Relaxed structures: P4/nmm Bi2OS2(001) on Fd-3m Si(100)

5 cells of Bi2OS2(001) on 5 of Si(100), with [1-20] along [01-3]; the film is strained by −2.8% and −2.8% in the plane and +2.8% along its normal. The learned potential PET-MAD placed the film on the substrate, for up to three pairs of terminations. DFT then relaxed up to 6 Å on each side of the interface, with the rest of the substrate held and the rest of the film rigid, and the same atoms of each slab alone.

The interface (40 Bi, 10 H, 20 O, 40 S and 85 Si atoms), relaxed in r2SCAN+rVV10:
195
Lattice="3.8403 7.6806 0 -7.6806 3.8403 0 0 0 64.8" pbc="T T F"
H -1.918 1.659 6.697
H -5.758 5.5 6.697
H -1.918 5.5 6.697
H 1.923 5.5 6.697
H -1.918 9.34 6.697
H -5.766 3.691 7.847
H -1.926 3.691 7.847
H -5.766 7.531 7.847
H -1.926 7.531 7.847
H 1.915 7.531 7.847
Si -1.92 2.223 8.07
Si -5.761 6.063 8.07
Si -1.92 6.063 8.07
Si 1.92 6.063 8.07
Si -1.92 9.904 8.07
Si -0.001 1.895 9.362
Si -3.842 5.736 9.362
Si -0.001 5.736 9.362
Si -3.842 9.576 9.362
Si -0.001 9.576 9.362
Si -3.84 3.818 10.718
Si 0 3.818 10.718
Si -3.84 7.658 10.718
Si 0 7.658 10.718
Si -3.84 11.498 10.718
Si -5.761 3.842 12.074
Si -1.921 3.842 12.074
Si 1.92 3.842 12.074
Si -1.921 7.683 12.074
Si 1.92 7.683 12.074
Si -1.92 1.92 13.429
Si -5.76 5.76 13.429
Si -1.92 5.76 13.429
Si 1.92 5.76 13.429
Si -1.92 9.601 13.429
Si -3.84 1.92 14.787
Si 0 1.92 14.787
Si -3.84 5.76 14.787
Si 0 5.76 14.787
Si -3.84 9.601 14.787
Si 0 0 16.144
Si -3.84 3.84 16.144
Si 0 3.84 16.144
Si -3.84 7.681 16.144
Si 0 7.681 16.144
Si -5.76 3.84 17.502
Si -1.92 3.84 17.502
Si 1.92 3.84 17.502
Si -1.92 7.681 17.502
Si 1.92 7.681 17.502
Si -1.92 1.92 18.86
Si -5.76 5.76 18.86
Si -1.92 5.76 18.86
Si 1.92 5.76 18.86
Si -1.92 9.601 18.86
Si -3.84 1.92 20.218
Si 0 1.92 20.218
Si -3.84 5.76 20.218
Si 0 5.76 20.218
Si -3.84 9.601 20.218
Si 0 0 21.575
Si -3.84 3.84 21.575
Si 0 3.84 21.575
Si -3.84 7.681 21.575
Si 0 7.681 21.575
Si -5.76 3.84 22.933
Si -1.92 3.84 22.933
Si 1.92 3.84 22.933
Si -1.92 7.681 22.933
Si 1.92 7.681 22.933
Si -1.92 1.92 24.291
Si -5.76 5.76 24.291
Si -1.92 5.76 24.291
Si 1.92 5.76 24.291
Si -1.92 9.601 24.291
Si 0.008 5.731 25.642
Si -3.842 5.818 25.64
Si 0.005 9.593 25.642
Si -0.003 1.851 25.656
Si -3.851 9.639 25.67
Si -3.889 3.881 26.935
Si -0.001 3.775 26.96
Si 0.056 7.65 26.997
Si -3.867 7.743 27.031
Si -3.809 11.503 27.13
Si -1.961 3.822 28.243
Si -1.882 7.775 28.322
Si -5.817 7.529 28.36
Si -5.681 3.876 28.47
Si 1.927 7.652 28.491
Si -1.968 5.79 29.507
Si -2.543 1.997 29.603
Si -1.113 9.613 29.638
Si 1.699 5.603 29.681
Si -5.788 5.729 29.927
S -3.711 5.775 30.827
S -0.194 5.88 30.788
S -1.876 2.704 31.527
Bi -4.476 8.584 31.79
S -1.438 9.289 31.755
S 3.358 7.372 31.998
Bi 0.801 3.352 33.175
Bi -5.8 3.817 33.166
Bi 1.302 8.424 33.161
Bi -1.611 5.428 33.453
S -3.427 4.567 35.12
S -1.248 1.516 35.236
S -2.611 10.059 35.18
S -0.392 6.836 35.258
S 1.897 3.829 35.462
Bi -0.759 4.216 36.795
Bi -6.135 4.984 36.795
Bi 2.313 6.52 36.795
Bi -3.063 7.288 36.795
Bi 0.009 9.592 36.795
O 0.393 2.679 38.087
O -2.296 3.063 38.087
O -4.984 3.447 38.087
O 0.777 5.367 38.087
O -1.912 5.752 38.087
O -4.6 6.135 38.087
O 1.161 8.056 38.087
O -1.528 8.439 38.087
O -4.216 8.824 38.087
O -3.832 11.511 38.087
Bi -1.138 1.528 39.379
Bi -3.442 4.601 39.379
Bi -0.37 6.905 39.379
Bi -5.747 7.673 39.379
Bi -2.674 9.977 39.379
S -0.759 4.217 40.791
S -6.135 4.985 40.791
S 2.313 6.521 40.791
S -3.063 7.289 40.791
S 0.009 9.594 40.791
Bi -3.831 1.917 43.307
Bi -0.759 4.221 43.307
Bi -6.135 4.989 43.307
Bi 2.313 6.525 43.307
Bi -3.063 7.293 43.307
S -1.142 1.532 43.799
S -3.446 4.604 43.799
S -0.374 6.908 43.799
S -5.75 7.676 43.799
S -2.678 9.981 43.799
S -3.828 1.918 46.679
S -0.756 4.222 46.679
S -6.132 4.99 46.679
S 2.316 6.526 46.679
S -3.06 7.294 46.679
Bi -1.142 1.53 47.171
Bi -3.446 4.603 47.171
Bi -0.374 6.907 47.171
Bi -5.75 7.675 47.171
Bi -2.678 9.979 47.171
S -1.143 1.528 49.687
S -3.447 4.601 49.687
S -0.375 6.905 49.687
S -5.751 7.673 49.687
S -2.679 9.977 49.687
Bi -0.759 4.216 51.099
Bi -6.135 4.984 51.099
Bi 2.313 6.52 51.099
Bi -3.063 7.288 51.099
Bi 0.009 9.592 51.099
O 0.393 2.679 52.391
O -2.296 3.063 52.391
O -4.984 3.447 52.391
O 0.777 5.367 52.391
O -1.912 5.752 52.391
O -4.6 6.135 52.391
O 1.161 8.056 52.391
O -1.528 8.439 52.391
O -4.216 8.824 52.391
O -3.832 11.511 52.391
Bi -1.138 1.528 53.683
Bi -3.442 4.601 53.683
Bi -0.37 6.905 53.683
Bi -5.747 7.673 53.683
Bi -2.674 9.977 53.683
S -0.762 4.211 55.08
S -6.139 4.979 55.08
S 2.31 6.515 55.08
S -3.067 7.283 55.08
S 0.006 9.588 55.08
Bi -3.836 1.918 57.581
Bi -0.764 4.223 57.581
Bi -6.14 4.991 57.581
Bi 2.309 6.527 57.581
Bi -3.068 7.295 57.581
S -1.142 1.535 58.077
S -3.446 4.607 58.077
S -0.374 6.911 58.077
S -5.751 7.679 58.077
S -2.679 9.984 58.077

The strained slab of P4/nmm Bi2OS2(001) alone (40 Bi, 20 O and 40 S atoms), relaxed in r2SCAN+rVV10:
100
Lattice="3.8403 7.6806 0 -7.6806 3.8403 0 0 0 40.32" pbc="T T F"
S -0.773 4.214 7.33
S -6.15 4.982 7.33
S 2.299 6.518 7.33
S -3.078 7.286 7.33
S -0.006 9.59 7.33
Bi -1.159 1.525 7.814
Bi 1.913 3.83 7.814
Bi -3.463 4.598 7.815
Bi -0.391 6.902 7.815
Bi -2.696 9.974 7.815
S -1.16 1.523 10.311
S 1.912 3.827 10.311
S -3.464 4.596 10.311
S -0.392 6.9 10.311
S -2.696 9.972 10.311
Bi -0.776 4.211 11.716
Bi -6.152 4.979 11.716
Bi 2.296 6.516 11.716
Bi -3.08 7.284 11.716
Bi -0.008 9.588 11.716
O 0.376 2.675 13.008
O -2.313 3.058 13.008
O -5.001 3.443 13.008
O 0.76 5.362 13.008
O -1.928 5.747 13.008
O -4.617 6.13 13.008
O 3.832 7.667 13.008
O 1.144 8.051 13.008
O -1.544 8.435 13.008
O -4.233 8.819 13.008
Bi -1.155 1.524 14.3
Bi -3.459 4.596 14.3
Bi -0.387 6.9 14.3
Bi -5.763 7.668 14.3
Bi -2.691 9.972 14.3
S -0.776 4.212 15.712
S -6.152 4.981 15.712
S 2.296 6.517 15.712
S -3.08 7.285 15.712
S -0.008 9.589 15.712
Bi -0.776 4.216 18.228
Bi -6.152 4.984 18.228
Bi 2.296 6.52 18.228
Bi -3.08 7.288 18.228
Bi -0.008 9.592 18.228
S -1.159 1.527 18.719
S 1.913 3.831 18.719
S -3.463 4.599 18.719
S -0.391 6.904 18.719
S -2.695 9.976 18.719
S -0.773 4.217 21.599
S -6.149 4.985 21.599
S 2.299 6.522 21.599
S -3.077 7.29 21.599
S -0.005 9.594 21.599
Bi -1.159 1.526 22.092
Bi 1.913 3.83 22.092
Bi -3.463 4.598 22.092
Bi -0.391 6.902 22.092
Bi -2.695 9.974 22.092
S -1.16 1.524 24.608
S 1.913 3.828 24.608
S -3.464 4.596 24.608
S -0.392 6.9 24.608
S -2.696 9.972 24.608
Bi -0.776 4.211 26.02
Bi -6.152 4.979 26.02
Bi 2.296 6.516 26.02
Bi -3.08 7.284 26.02
Bi -0.008 9.588 26.02
O 0.376 2.675 27.312
O -2.313 3.058 27.312
O -5.001 3.443 27.312
O 0.76 5.362 27.312
O -1.928 5.747 27.312
O -4.617 6.13 27.312
O 3.832 7.667 27.312
O 1.144 8.051 27.312
O -1.544 8.435 27.312
O -4.233 8.819 27.312
Bi -1.155 1.524 28.604
Bi -3.459 4.596 28.604
Bi -0.387 6.9 28.604
Bi -5.763 7.668 28.604
Bi -2.691 9.972 28.604
S -0.779 4.207 30
S -6.156 4.974 30
S 2.293 6.511 30
S -3.083 7.279 30
S -0.011 9.583 30
Bi -0.78 4.218 32.502
Bi -6.157 4.986 32.502
Bi 2.292 6.522 32.502
Bi -3.085 7.29 32.502
Bi -0.012 9.594 32.502
S -1.159 1.53 32.998
S 1.913 3.834 32.998
S -3.463 4.603 32.998
S -0.391 6.907 32.998
S -2.695 9.979 32.998
